Relaxed structures from a DFT study of N in place of O at the 180° domain wall on (100) in polar orthorhombic (Pca21) HfO2

They can include metastable forms and reference structures, such as a clean host or a free molecule. Learned potentials proposed many of the starting structures, and made any amorphous part.

The defect with the wall at one place (Hf64NO127, charge -1), relaxed in r2SCAN+rVV10:
192
Lattice="5.0433 5.0175 0 -5.0433 5.0175 0 0.0001 -0.3324 41.897" pbc="T T T"
O -1.265 3.903 0.119
O 3.778 3.903 0.119
O -3.827 6.086 0.511
O 1.216 6.086 0.511
Hf -0.202 2.416 1.134
Hf -0.202 7.434 1.134
Hf -2.681 4.729 1.474
Hf 2.362 4.729 1.474
O -1.016 5.82 2.099
O 4.027 5.82 2.099
O 1.086 3.363 2.499
O 1.086 8.38 2.499
O -1.445 3.389 2.726
O -1.445 8.407 2.726
O -3.466 5.738 3.208
O 1.577 5.738 3.208
Hf -0.193 4.742 3.76
Hf -0.193 9.759 3.76
Hf 2.338 2.379 4.092
Hf 2.338 7.397 4.092
O -0.91 1.389 4.657
O -0.91 6.407 4.657
O 1.076 3.742 5.133
O 1.076 8.759 5.133
O -1.444 3.746 5.334
O 3.599 3.746 5.334
O -3.415 6.402 5.841
O 1.628 6.402 5.841
Hf -0.19 2.373 6.384
Hf -0.19 7.391 6.384
Hf -2.708 4.711 6.715
Hf 2.336 4.711 6.715
O -0.887 5.691 7.249
O 4.156 5.691 7.249
O 1.084 3.332 7.759
O 1.084 8.35 7.758
O -1.441 3.333 7.949
O -1.441 8.351 7.949
O -3.414 5.684 8.458
O 1.629 5.684 8.458
Hf -0.182 4.686 9.004
Hf -0.182 9.704 9.004
Hf 2.337 2.354 9.336
Hf 2.337 7.372 9.336
O -0.897 1.352 9.865
O -0.897 6.37 9.865
O 1.078 3.708 10.375
O 1.078 8.725 10.375
O -1.439 3.7 10.579
O 3.604 3.7 10.579
O -3.425 6.356 11.049
O 1.618 6.356 11.049
Hf -0.184 2.316 11.628
Hf -0.184 7.334 11.628
Hf -2.715 4.682 11.96
Hf 2.329 4.682 11.96
O -0.939 5.67 12.506
O 4.104 5.671 12.506
O 1.086 3.304 12.978
O 1.086 8.322 12.978
O -1.434 3.285 13.212
O -1.434 8.303 13.212
O -3.541 5.727 13.605
O 1.501 5.727 13.605
Hf -0.15 4.626 14.251
Hf -0.149 9.644 14.251
Hf 2.333 2.303 14.582
Hf 2.333 7.32 14.582
O -1.314 5.953 15.207
O 3.727 5.952 15.207
O -3.794 3.761 15.587
O 1.249 3.761 15.588
O -1.25 3.495 15.824
O -1.25 8.512 15.825
O 1.309 1.296 16.187
O 1.31 6.314 16.187
Hf -2.332 4.949 16.872
Hf 2.712 4.949 16.872
Hf 0.156 2.623 17.201
Hf 0.154 7.639 17.202
O -1.506 1.535 17.79
O -1.509 6.554 17.791
O -3.609 3.974 18.197
O 1.435 3.973 18.2
O -1.083 3.949 18.434
O 3.959 3.948 18.435
O 0.943 1.581 18.889
O 0.943 6.596 18.889
Hf -2.326 2.577 19.493
Hf 2.716 2.58 19.497
Hf -4.862 4.945 19.823
Hf 0.186 4.939 19.827
O 3.42 5.912 20.349
O -1.616 5.917 20.352
O -3.605 3.556 20.823
O 1.439 3.554 20.834
O -1.077 3.554 21.04
O -1.077 8.577 21.042
O 0.898 0.899 21.535
O 0.901 5.913 21.535
Hf -2.34 4.898 22.113
Hf 2.705 4.905 22.123
Hf 0.173 7.583 22.445
Hf 0.164 2.556 22.463
O -1.632 1.575 22.941
O -1.644 6.598 22.944
O -3.616 3.925 23.439
O 1.431 3.926 23.47
O -1.093 3.941 23.661
O 3.954 3.917 23.666
O 0.891 1.558 24.174
O 0.872 6.569 24.153
Hf 2.691 2.551 24.723
Hf -2.376 2.59 24.765
Hf -4.86 4.864 25.089
Hf 0.177 4.899 25.061
O -1.632 5.887 25.572
O 3.367 5.883 25.588
N -3.622 3.522 26.124
O 1.435 3.528 26.095
O -1.048 3.524 26.277
O -1.132 8.545 26.287
O 0.865 0.902 26.812
O 0.838 5.841 26.833
Hf -2.376 4.844 27.294
Hf 2.684 4.902 27.32
Hf 0.197 7.605 27.629
Hf 0.18 2.568 27.67
O -1.652 1.575 28.202
O -1.69 6.593 28.189
O 1.442 3.917 28.735
O -3.601 3.939 28.783
O -1.086 3.918 28.905
O 3.963 3.932 28.893
O 0.875 6.582 29.435
O 0.847 1.575 29.46
Hf -2.341 2.538 29.933
Hf 2.71 2.521 29.904
Hf -4.859 4.867 30.277
Hf 0.185 4.875 30.265
O -1.65 5.847 30.825
O 3.387 5.85 30.824
O 1.443 3.495 31.347
O -3.599 3.486 31.367
O -1.076 3.49 31.52
O -1.075 8.505 31.515
O 0.878 0.814 32.066
O 0.872 5.833 32.06
Hf 2.703 4.848 32.54
Hf -2.336 4.851 32.548
Hf 0.19 2.522 32.881
Hf 0.188 7.539 32.887
O -1.637 1.523 33.439
O -1.637 6.542 33.442
O -3.592 3.874 33.971
O 1.45 3.873 33.965
O -1.075 3.875 34.141
O 3.967 3.876 34.14
O 0.883 1.523 34.668
O 0.885 6.538 34.667
Hf -2.329 2.493 35.167
Hf 2.712 2.494 35.168
Hf -4.844 4.829 35.502
Hf 0.199 4.828 35.502
O -1.624 5.82 36.065
O 3.419 5.82 36.066
O -3.589 3.457 36.576
O 1.454 3.458 36.575
O -1.066 3.459 36.77
O -1.066 8.477 36.77
O 0.914 0.791 37.257
O 0.913 5.809 37.257
Hf -2.329 4.826 37.791
Hf 2.714 4.827 37.791
Hf 0.205 2.465 38.124
Hf 0.205 7.483 38.124
O -1.567 1.464 38.703
O -1.567 6.481 38.703
O -3.586 3.813 39.181
O 1.457 3.813 39.18
O -1.074 3.842 39.404
O 3.969 3.842 39.405
O 1.024 1.387 39.814
O 1.024 6.405 39.814
Hf -2.35 2.471 40.411
Hf 2.694 2.471 40.411
Hf -4.829 4.785 40.75
Hf 0.214 4.785 40.749
O -1.208 1.114 41.401
O -1.208 6.132 41.401
O 1.274 3.301 41.786
O 1.274 8.318 41.787

The defect with the wall at one place (Hf64NO127, charge -1), relaxed in r2SCAN+rVV10:
192
Lattice="5.0433 5.0175 0 -5.0433 5.0175 0 0.0001 -0.3324 41.897" pbc="T T T"
O -1.281 3.886 0.114
O 3.762 3.887 0.114
O -3.842 6.083 0.481
O 1.202 6.083 0.481
Hf -0.199 2.431 1.151
Hf -0.199 7.449 1.151
Hf -2.684 4.756 1.481
Hf 2.359 4.756 1.481
O -1.024 5.846 2.083
O 4.019 5.846 2.083
O 1.079 3.408 2.489
O 1.079 8.425 2.489
O -1.445 3.431 2.722
O -1.445 8.448 2.722
O -3.47 5.798 3.184
O 1.573 5.798 3.184
Hf -0.203 4.804 3.772
Hf 4.84 4.804 3.772
Hf 2.331 2.44 4.104
Hf 2.331 7.457 4.104
O -0.906 1.469 4.64
O -0.907 6.486 4.641
O 1.075 3.828 5.122
O 1.075 8.845 5.122
O -1.452 3.829 5.323
O 3.591 3.829 5.323
O -3.423 6.491 5.829
O 1.621 6.49 5.829
Hf -0.191 2.483 6.395
Hf -0.19 7.5 6.395
Hf -2.704 4.814 6.73
Hf 2.338 4.812 6.729
O -0.884 5.8 7.23
O 4.156 5.801 7.228
O 1.079 3.453 7.755
O 1.08 8.471 7.752
O -1.441 3.458 7.936
O -1.441 8.474 7.935
O -3.4 5.817 8.451
O 1.644 5.814 8.452
Hf -0.185 4.832 9.017
Hf 4.857 4.834 9.011
Hf 2.337 2.498 9.353
Hf 2.341 7.51 9.351
O -0.869 1.526 9.836
O -0.875 6.54 9.839
O -3.958 3.878 10.364
O 1.085 3.881 10.376
O 3.601 3.875 10.55
O -1.442 3.869 10.552
O -3.401 6.543 11.069
O 1.644 6.54 11.069
Hf -0.179 2.518 11.639
Hf -0.178 7.544 11.629
Hf -2.695 4.857 11.966
Hf 2.356 4.866 11.985
O -0.878 0.825 12.448
O -0.866 5.837 12.451
O 1.088 3.491 12.996
O 1.093 8.512 12.965
O -1.433 3.504 13.178
O -1.429 8.498 13.174
O -3.384 5.866 13.675
O 1.638 5.858 13.697
Hf -0.169 4.87 14.24
Hf 4.898 4.832 14.282
Hf 2.344 2.524 14.579
Hf 2.338 7.577 14.606
O -0.84 1.542 15.1
O -0.885 6.555 15.085
N -3.943 3.902 15.643
O 1.086 3.898 15.616
O -1.39 3.896 15.802
O 3.57 3.9 15.792
O 1.686 1.584 16.35
O 1.66 6.523 16.33
Hf -0.162 2.521 16.835
Hf -0.145 7.596 16.811
Hf -2.718 4.835 17.146
Hf 2.341 4.854 17.186
O -0.869 0.83 17.718
O -0.831 5.847 17.705
O 1.08 3.505 18.252
O 1.08 8.501 18.299
O -1.441 3.492 18.41
O 3.608 3.506 18.422
O -3.397 5.858 18.95
O 1.674 5.847 18.974
Hf -0.187 4.902 19.42
Hf 4.863 4.886 19.45
Hf 2.337 2.546 19.782
Hf -2.706 2.555 19.793
O -0.869 1.571 20.344
O -0.875 6.591 20.345
O -3.964 3.937 20.881
O 1.079 3.928 20.86
O -1.445 3.934 21.037
O 3.6 3.932 21.042
O 1.643 1.587 21.569
O 1.637 6.607 21.575
Hf -0.18 2.577 22.059
Hf -0.185 7.591 22.067
Hf -2.712 4.901 22.402
Hf 2.329 4.901 22.396
O -0.899 0.895 22.966
O -0.899 5.911 22.969
O 1.068 3.556 23.476
O 1.068 8.572 23.482
O -1.447 3.557 23.674
O 3.595 3.557 23.674
O -3.428 5.916 24.159
O 1.618 5.914 24.161
Hf -0.191 4.946 24.689
Hf 4.851 4.947 24.687
Hf -2.726 2.583 25.022
Hf 2.317 2.583 25.022
O -0.948 1.589 25.615
O -0.948 6.606 25.615
O -3.969 3.957 26.079
O 1.075 3.956 26.078
O -1.444 3.979 26.308
O 3.599 3.979 26.307
O 1.499 1.542 26.717
O 1.498 6.559 26.717
Hf -0.164 2.629 27.312
Hf -0.164 7.647 27.312
Hf -2.722 4.954 27.642
Hf 2.322 4.955 27.643
O -1.32 1.303 28.318
O -1.32 6.32 28.318
O 1.24 3.499 28.684
O 1.24 8.516 28.685
O -1.259 3.767 28.921
O 3.784 3.767 28.921
O -3.738 5.958 29.299
O 1.307 5.957 29.299
Hf -2.343 2.308 29.932
Hf -2.343 7.326 29.931
Hf 0.141 4.632 30.263
Hf 0.141 9.65 30.263
O -1.51 5.734 30.903
O 3.534 5.734 30.903
O 1.424 3.29 31.295
O 1.424 8.308 31.296
O -1.096 3.312 31.534
O -1.096 8.329 31.534
O -4.11 5.677 31.998
O 0.933 5.677 31.998
Hf -2.339 4.689 32.555
Hf 2.705 4.689 32.555
Hf 0.174 2.32 32.885
Hf 0.174 7.337 32.885
O -1.622 6.358 33.463
O 3.421 6.358 33.463
O -3.615 3.705 33.926
O 1.428 3.704 33.926
O -1.09 3.709 34.141
O 3.954 3.709 34.141
O 0.896 1.353 34.635
O 0.897 6.37 34.635
Hf -2.348 2.362 35.182
Hf -2.348 7.38 35.182
Hf -4.869 4.691 35.508
Hf 0.174 4.691 35.508
O -1.625 5.702 36.062
O 3.419 5.702 36.062
O -3.611 3.345 36.554
O 1.432 3.345 36.554
O -1.093 3.349 36.769
O -1.093 8.366 36.769
O 0.899 0.695 37.233
O 0.9 5.713 37.233
Hf -2.347 4.734 37.805
Hf 2.696 4.734 37.805
Hf 0.184 2.366 38.135
Hf 0.184 7.383 38.135
O -1.587 1.376 38.699
O -1.588 6.393 38.699
O -3.617 3.741 39.161
O 1.427 3.741 39.161
O -1.097 3.764 39.4
O 3.946 3.764 39.4
O 1.012 1.321 39.794
O 1.012 6.338 39.794
Hf -2.38 2.421 40.427
Hf 2.664 2.421 40.428
Hf -4.864 4.745 40.758
Hf 0.18 4.745 40.758
O -1.216 1.095 41.398
O -1.215 6.113 41.398
O 1.263 3.287 41.773
O 1.263 8.305 41.773

The defect with the wall at one place (Hf64NO127, charge -1), relaxed in r2SCAN+rVV10:
192
Lattice="5.0433 5.0175 0 -5.0433 5.0175 0 0.0001 -0.3324 41.897" pbc="T T T"
O -1.267 3.901 0.114
O 3.776 3.901 0.114
O -3.829 6.086 0.503
O 1.214 6.086 0.503
Hf -0.206 2.415 1.14
Hf -0.206 7.433 1.14
Hf -2.686 4.729 1.479
Hf 2.358 4.729 1.479
O -1.019 5.817 2.09
O 4.024 5.817 2.09
O 1.082 3.36 2.494
O 1.082 8.378 2.494
O -1.45 3.388 2.721
O -1.449 8.406 2.721
O -3.471 5.737 3.198
O 1.572 5.737 3.198
Hf -0.198 4.738 3.764
Hf -0.198 9.756 3.764
Hf 2.334 2.376 4.097
Hf 2.334 7.394 4.096
O -0.913 1.389 4.647
O -0.913 6.407 4.647
O 1.071 3.741 5.126
O 1.071 8.759 5.126
O -1.449 3.743 5.328
O 3.595 3.743 5.328
O -3.421 6.398 5.831
O 1.622 6.398 5.831
Hf -0.195 2.372 6.388
Hf -0.195 7.389 6.388
Hf -2.712 4.71 6.719
Hf 2.332 4.71 6.719
O -0.892 5.688 7.239
O 4.152 5.688 7.239
O 1.08 3.329 7.752
O 1.08 8.347 7.751
O -1.446 3.333 7.943
O -1.446 8.351 7.943
O -3.42 5.684 8.448
O 1.624 5.684 8.448
Hf -0.186 4.683 9.008
Hf -0.186 9.701 9.008
Hf 2.333 2.352 9.34
Hf 2.333 7.369 9.341
O -0.9 1.351 9.855
O -0.901 6.368 9.855
O 1.074 3.707 10.369
O 1.074 8.725 10.367
O -1.444 3.696 10.574
O 3.599 3.696 10.574
O -3.431 6.353 11.04
O 1.612 6.352 11.039
Hf -0.188 2.315 11.633
Hf -0.189 7.332 11.633
Hf -2.719 4.683 11.964
Hf 2.324 4.681 11.964
O -0.945 5.668 12.497
O 4.098 5.668 12.495
O 1.081 3.303 12.973
O 1.081 8.321 12.968
O -1.439 3.285 13.209
O -1.44 8.302 13.21
O -3.55 5.731 13.596
O 1.491 5.729 13.594
Hf -0.153 4.622 14.26
Hf -0.153 9.641 14.256
Hf 2.325 2.302 14.591
Hf 2.329 7.315 14.584
O 3.718 5.946 15.195
O -1.322 5.951 15.201
O -3.8 3.756 15.574
O 1.241 3.758 15.586
O -1.256 3.49 15.826
O -1.257 8.513 15.828
O 1.298 1.291 16.181
O 1.303 6.308 16.178
Hf -2.34 4.943 16.875
Hf 2.707 4.952 16.886
Hf 0.143 2.606 17.219
Hf 0.147 7.631 17.2
O -1.499 1.518 17.786
O -1.519 6.549 17.788
O -3.622 3.964 18.172
O 1.43 3.963 18.203
O 3.955 3.934 18.45
O -1.093 3.957 18.443
O 0.953 1.568 18.899
O 0.939 6.575 18.873
Hf -2.37 2.616 19.529
Hf 2.702 2.577 19.49
Hf -4.859 4.915 19.848
Hf 0.179 4.947 19.82
O -1.603 5.938 20.367
O 3.395 5.935 20.383
O 1.437 3.574 20.842
N -3.62 3.566 20.873
O -1.043 3.567 21.051
O -1.13 8.587 21.063
O 0.884 0.953 21.565
O 0.855 5.889 21.587
Hf -2.371 4.881 22.061
Hf 2.688 4.94 22.09
Hf 0.181 2.606 22.434
Hf 0.197 7.643 22.392
O -1.643 1.609 22.978
O -1.68 6.625 22.966
O -3.602 3.973 23.544
O 1.441 3.951 23.497
O -1.086 3.955 23.676
O 3.963 3.968 23.665
O 0.851 1.609 24.226
O 0.879 6.615 24.201
Hf -2.34 2.574 24.702
Hf 2.711 2.556 24.672
Hf -4.859 4.904 25.045
Hf 0.185 4.912 25.033
O -1.65 5.883 25.597
O 3.387 5.886 25.595
O -3.6 3.524 26.135
O 1.442 3.533 26.115
O -1.077 3.525 26.288
O -1.075 8.54 26.283
O 0.875 0.85 26.838
O 0.869 5.87 26.831
Hf -2.337 4.887 27.317
Hf 2.703 4.884 27.309
Hf 0.187 2.56 27.651
Hf 0.186 7.577 27.657
O -1.644 1.564 28.205
O -1.644 6.582 28.208
O -3.594 3.911 28.744
O 1.449 3.909 28.737
O -1.075 3.915 28.903
O 3.967 3.916 28.903
O 0.871 1.563 29.447
O 0.873 6.578 29.445
Hf -2.332 2.529 29.932
Hf 2.71 2.53 29.934
Hf -4.851 4.866 30.274
Hf 0.192 4.866 30.274
O -1.645 5.843 30.822
O 3.398 5.843 30.822
O -3.595 3.488 31.352
O 1.448 3.489 31.351
O -1.071 3.485 31.518
O -1.071 8.502 31.518
O 0.882 0.813 32.058
O 0.882 5.83 32.058
Hf -2.332 4.846 32.552
Hf 2.711 4.847 32.553
Hf 0.192 2.515 32.893
Hf 0.192 7.533 32.892
O -1.633 1.522 33.437
O -1.633 6.539 33.437
O -3.59 3.871 33.964
O 1.453 3.87 33.963
O -1.073 3.871 34.138
O 3.97 3.871 34.138
O 0.888 1.517 34.663
O 0.888 6.535 34.663
Hf -2.328 2.492 35.176
Hf 2.716 2.491 35.175
Hf -4.843 4.826 35.509
Hf 0.2 4.826 35.509
O -1.622 5.816 36.06
O 3.421 5.816 36.06
O -3.589 3.454 36.572
O 1.454 3.454 36.572
O -1.066 3.458 36.767
O -1.066 8.475 36.767
O 0.915 0.79 37.25
O 0.915 5.808 37.25
Hf -2.329 4.823 37.798
Hf 2.714 4.823 37.798
Hf 0.203 2.461 38.131
Hf 0.203 7.479 38.131
O -1.569 1.463 38.696
O -1.569 6.48 38.696
O -3.588 3.812 39.176
O 1.455 3.812 39.176
O -1.076 3.84 39.4
O 3.967 3.839 39.4
O 1.023 1.384 39.806
O 1.023 6.402 39.806
Hf -2.353 2.471 40.416
Hf 2.691 2.471 40.416
Hf -4.832 4.784 40.755
Hf 0.211 4.785 40.755
O -1.21 1.114 41.392
O -1.21 6.131 41.392
O 1.273 3.299 41.781
O 1.273 8.316 41.781

The defect with the wall at one place (Hf64NO127, charge -1), relaxed in r2SCAN+rVV10:
192
Lattice="5.0433 5.0175 0 -5.0433 5.0175 0 0.0001 -0.3324 41.897" pbc="T T T"
O -1.271 3.896 0.116
O 3.772 3.896 0.116
O -3.834 6.088 0.491
O 1.209 6.088 0.491
Hf -0.192 2.435 1.143
Hf -0.192 7.453 1.142
Hf -2.676 4.758 1.475
Hf 2.367 4.758 1.475
O -1.018 5.852 2.09
O 4.025 5.852 2.09
O 1.084 3.411 2.493
O 1.084 8.429 2.493
O -1.44 3.433 2.725
O -1.44 8.451 2.725
O -3.464 5.799 3.192
O 1.579 5.798 3.192
Hf -0.198 4.807 3.764
Hf 4.846 4.807 3.764
Hf 2.334 2.442 4.097
Hf 2.334 7.46 4.097
O -0.905 1.469 4.646
O -0.905 6.486 4.646
O 1.077 3.827 5.126
O 1.077 8.845 5.126
O -1.449 3.831 5.326
O 3.594 3.831 5.326
O -3.421 6.493 5.834
O 1.622 6.493 5.834
Hf -0.19 2.481 6.387
Hf -0.189 7.499 6.387
Hf -2.706 4.811 6.721
Hf 2.337 4.81 6.721
O -0.889 5.802 7.235
O 4.154 5.802 7.235
O 1.077 3.453 7.756
O 1.077 8.47 7.756
O -1.443 3.456 7.939
O -1.443 8.473 7.939
O -3.405 5.813 8.454
O 1.638 5.812 8.454
Hf -0.189 4.832 9.005
Hf 4.854 4.832 9.005
Hf 2.334 2.491 9.343
Hf 2.334 7.509 9.343
O -0.882 1.517 9.846
O -0.883 6.534 9.847
O -3.964 3.875 10.371
O 1.079 3.875 10.372
O -1.446 3.868 10.556
O 3.597 3.867 10.556
O -3.414 6.538 11.067
O 1.629 6.537 11.066
Hf -0.186 2.519 11.629
Hf -0.185 7.537 11.629
Hf -2.709 4.849 11.963
Hf 2.333 4.848 11.961
O -0.898 0.829 12.465
O -0.896 5.847 12.468
O 1.073 3.491 12.987
O 1.074 8.508 12.984
O -1.445 3.504 13.189
O 3.598 3.503 13.189
O -3.431 5.864 13.656
O 1.613 5.863 13.656
Hf -0.187 4.881 14.256
Hf 4.855 4.883 14.251
Hf 2.321 2.518 14.588
Hf 2.325 7.533 14.585
O -0.94 1.533 15.105
O -0.947 6.545 15.112
O -3.963 3.895 15.582
O 1.08 3.896 15.591
O -1.441 3.909 15.828
O 3.603 3.912 15.825
O 1.497 1.47 16.218
O 1.493 6.484 16.213
Hf -0.158 2.569 16.883
Hf -0.155 7.594 16.873
Hf -2.714 4.899 17.207
Hf 2.335 4.904 17.215
O -1.304 1.231 17.803
O -1.309 6.259 17.824
O 1.243 3.431 18.207
O 1.243 8.453 18.176
O -1.259 3.708 18.449
O 3.789 3.694 18.451
O -3.723 5.891 18.814
O 1.312 5.894 18.81
Hf -2.372 2.279 19.531
Hf -2.342 7.268 19.492
Hf 0.146 4.58 19.812
Hf 0.169 9.565 19.841
O -1.499 5.678 20.421
O 3.517 5.673 20.438
O 1.435 3.244 20.82
N 1.424 8.247 20.863
O -1.045 3.257 21.061
O -1.138 8.272 21.074
O -4.107 5.674 21.526
O 0.898 5.581 21.56
Hf -2.363 4.59 22.056
Hf 2.701 4.652 22.083
Hf 0.187 2.284 22.428
Hf 0.199 7.319 22.387
O -1.661 6.317 22.988
O 3.418 6.325 23
O -3.604 3.686 23.529
O 1.44 3.657 23.48
O -1.08 3.667 23.674
O -1.074 8.696 23.665
O 0.869 1.323 24.214
O 0.896 6.331 24.189
Hf -2.338 2.313 24.702
Hf -2.331 7.312 24.671
Hf 0.183 4.641 25.026
Hf 0.182 9.65 25.039
O -1.636 5.632 25.6
O 3.401 5.635 25.597
O 1.444 3.289 26.109
O 1.445 8.297 26.131
O -1.08 3.279 26.289
O -1.078 8.294 26.285
O -4.168 5.633 26.831
O 0.87 5.635 26.824
Hf -2.334 4.663 27.315
Hf 2.705 4.66 27.307
Hf 0.189 2.327 27.649
Hf 0.187 7.344 27.655
O -1.648 6.365 28.21
O 3.395 6.364 28.206
O -3.599 3.702 28.738
O 1.443 3.7 28.732
O -1.075 3.707 28.901
O -1.076 8.725 28.9
O 0.875 1.361 29.445
O 0.877 6.376 29.444
Hf -2.336 2.342 29.93
Hf -2.338 7.361 29.931
Hf -4.857 4.673 30.271
Hf 0.186 4.672 30.272
O -1.641 5.666 30.819
O 3.402 5.665 30.82
O 1.448 3.319 31.349
O 1.449 8.335 31.35
O -1.077 3.315 31.518
O -1.077 8.332 31.518
O 0.876 0.651 32.054
O 0.875 5.668 32.054
Hf -2.334 4.697 32.551
Hf 2.709 4.698 32.551
Hf 0.19 2.359 32.891
Hf 0.191 7.377 32.891
O -1.641 1.38 33.437
O -1.642 6.397 33.437
O -3.598 3.737 33.96
O 1.445 3.737 33.96
O -1.075 3.738 34.137
O 3.968 3.738 34.137
O 0.888 1.391 34.662
O 0.888 6.409 34.661
Hf -2.336 2.38 35.174
Hf -2.336 7.397 35.173
Hf -4.852 4.709 35.508
Hf 0.191 4.709 35.508
O -1.622 5.714 36.059
O 3.421 5.714 36.059
O -3.592 3.358 36.57
O 1.451 3.358 36.57
O -1.075 3.363 36.768
O -1.075 8.38 36.768
O 0.905 0.703 37.249
O 0.906 5.721 37.249
Hf -2.333 4.747 37.798
Hf 2.711 4.747 37.797
Hf 0.2 2.383 38.13
Hf 0.2 7.401 38.13
O -1.578 1.392 38.703
O -1.578 6.409 38.702
O -3.601 3.757 39.171
O 1.442 3.757 39.171
O -1.082 3.779 39.401
O 3.961 3.779 39.401
O 1.02 1.338 39.805
O 1.02 6.356 39.805
Hf -2.365 2.432 40.42
Hf 2.678 2.432 40.42
Hf -4.849 4.755 40.752
Hf 0.194 4.755 40.752
O -1.207 1.102 41.403
O -1.207 6.119 41.403
O 1.273 3.295 41.779
O 1.273 8.312 41.779

The defect with the wall at one place (Hf64NO127, charge -1), relaxed in r2SCAN+rVV10:
192
Lattice="5.0433 5.0175 0 -5.0433 5.0175 0 0.0001 -0.3324 41.897" pbc="T T T"
O -1.27 3.899 0.114
O 3.774 3.899 0.114
O -3.831 6.084 0.502
O 1.212 6.084 0.502
Hf -0.207 2.415 1.14
Hf -0.207 7.433 1.14
Hf -2.687 4.729 1.479
Hf 2.356 4.729 1.479
O -1.021 5.818 2.089
O 4.022 5.818 2.089
O 1.079 3.363 2.495
O 1.079 8.381 2.495
O -1.452 3.39 2.72
O -1.452 8.408 2.721
O -3.472 5.741 3.2
O 1.572 5.741 3.2
Hf -0.202 4.744 3.765
Hf -0.201 9.761 3.765
Hf 2.33 2.382 4.098
Hf 2.331 7.399 4.098
O -0.913 1.398 4.646
O -0.914 6.415 4.646
O 1.068 3.749 5.129
O 1.068 8.767 5.129
O -1.453 3.753 5.326
O 3.59 3.753 5.326
O -3.421 6.409 5.836
O 1.622 6.409 5.836
Hf -0.198 2.383 6.388
Hf -0.198 7.401 6.388
Hf -2.714 4.717 6.721
Hf 2.329 4.717 6.721
O -0.889 5.694 7.235
O 4.154 5.694 7.235
O 1.074 3.341 7.758
O 1.074 8.358 7.757
O -1.452 3.342 7.936
O -1.452 8.359 7.936
O -3.412 5.692 8.459
O 1.631 5.692 8.459
Hf -0.192 4.699 9.005
Hf -0.192 9.716 9.006
Hf 2.332 2.366 9.345
Hf 2.332 7.384 9.345
O -0.885 1.381 9.842
O -0.886 6.399 9.843
O 1.071 3.73 10.377
O 1.071 8.747 10.377
O -1.448 3.724 10.552
O 3.595 3.724 10.552
O -3.406 6.388 11.072
O 1.637 6.388 11.072
Hf -0.193 2.351 11.626
Hf -0.193 7.368 11.626
Hf -2.712 4.69 11.965
Hf 2.329 4.689 11.964
O -0.883 5.663 12.459
O 4.158 5.664 12.458
O 1.075 3.306 12.989
O 1.076 8.324 12.988
O -1.449 3.315 13.172
O -1.449 8.332 13.171
O -3.418 5.664 13.68
O 1.626 5.663 13.681
Hf -0.189 9.682 14.249
Hf -0.187 4.662 14.254
Hf 2.328 2.336 14.584
Hf 2.332 7.351 14.583
O -0.899 1.337 15.082
O -0.903 6.352 15.083
O 1.072 3.693 15.602
O 1.072 8.71 15.597
O -1.448 3.676 15.81
O 3.596 3.681 15.806
O -3.435 6.336 16.27
O 1.605 6.335 16.268
Hf -0.191 2.294 16.882
Hf -0.191 7.322 16.871
Hf -2.721 4.669 17.207
Hf 2.331 4.68 17.212
O -0.948 5.657 17.731
O 4.083 5.662 17.727
O 1.081 3.295 18.206
O 1.084 8.308 18.188
O -1.436 8.276 18.449
O -1.443 3.28 18.453
O -3.572 5.73 18.819
O 1.485 5.723 18.837
Hf -0.144 4.615 19.488
Hf -0.124 9.582 19.532
Hf 2.324 2.279 19.81
Hf 2.321 7.321 19.843
O -1.349 5.901 20.433
O 3.724 5.902 20.479
O 1.244 3.735 20.817
N -3.805 3.725 20.869
O -1.21 3.447 21.061
O -1.311 8.437 21.078
O 1.326 1.304 21.446
O 1.262 6.214 21.448
Hf -2.371 4.871 22.052
Hf 2.699 4.915 22.077
Hf 0.149 2.591 22.417
Hf 0.173 7.638 22.388
O -1.525 1.508 23.045
O -1.524 6.509 23.047
O -3.591 3.94 23.52
O 1.44 3.922 23.451
O -1.076 3.91 23.685
O 3.968 3.929 23.676
O 0.918 1.548 24.17
O 0.948 6.562 24.163
Hf -2.323 2.536 24.699
Hf 2.725 2.516 24.661
Hf -4.849 4.885 25.038
Hf 0.188 4.901 25.019
O -1.62 5.87 25.62
O 3.428 5.873 25.619
O -3.594 3.503 26.119
O 1.447 3.515 26.086
O -1.071 3.504 26.291
O -1.07 8.515 26.284
O 0.898 0.838 26.818
O 0.89 5.856 26.814
Hf -2.328 4.862 27.317
Hf 2.71 4.858 27.304
Hf 0.19 2.535 27.642
Hf 0.19 7.551 27.65
O -1.631 1.535 28.209
O -1.63 6.553 28.214
O -3.592 3.886 28.734
O 1.45 3.882 28.724
O -1.073 3.89 28.903
O 3.969 3.891 28.901
O 0.881 1.536 29.437
O 0.883 6.551 29.438
Hf -2.329 2.506 29.929
Hf 2.713 2.508 29.93
Hf -4.85 4.845 30.27
Hf 0.194 4.845 30.27
O -1.638 5.825 30.821
O 3.404 5.824 30.822
O -3.594 3.469 31.346
O 1.449 3.471 31.344
O -1.07 3.466 31.516
O -1.07 8.483 31.516
O 0.886 0.796 32.052
O 0.885 5.813 32.053
Hf -2.331 4.829 32.55
Hf 2.712 4.83 32.55
Hf 0.193 2.497 32.89
Hf 0.193 7.515 32.889
O -1.631 1.504 33.435
O -1.631 6.521 33.435
O -3.59 3.855 33.959
O 1.453 3.854 33.959
O -1.073 3.855 34.136
O 3.97 3.855 34.136
O 0.889 1.501 34.659
O 0.89 6.519 34.659
Hf -2.328 2.478 35.173
Hf 2.715 2.478 35.173
Hf -4.844 4.812 35.507
Hf 0.199 4.812 35.507
O -1.622 5.804 36.058
O 3.421 5.804 36.058
O -3.589 3.443 36.569
O 1.454 3.443 36.569
O -1.066 3.446 36.765
O -1.066 8.464 36.765
O 0.915 0.78 37.248
O 0.914 5.797 37.248
Hf -2.329 4.813 37.797
Hf 2.714 4.813 37.796
Hf 0.203 2.451 38.13
Hf 0.203 7.469 38.13
O -1.571 1.454 38.694
O -1.571 6.472 38.694
O -3.59 3.805 39.174
O 1.453 3.805 39.174
O -1.078 3.832 39.399
O 3.966 3.832 39.399
O 1.022 1.377 39.805
O 1.022 6.395 39.805
Hf -2.355 2.466 40.416
Hf 2.688 2.466 40.416
Hf -4.835 4.78 40.755
Hf 0.208 4.78 40.755
O -1.211 1.111 41.392
O -1.211 6.129 41.392
O 1.271 3.296 41.781
O 1.271 8.314 41.781
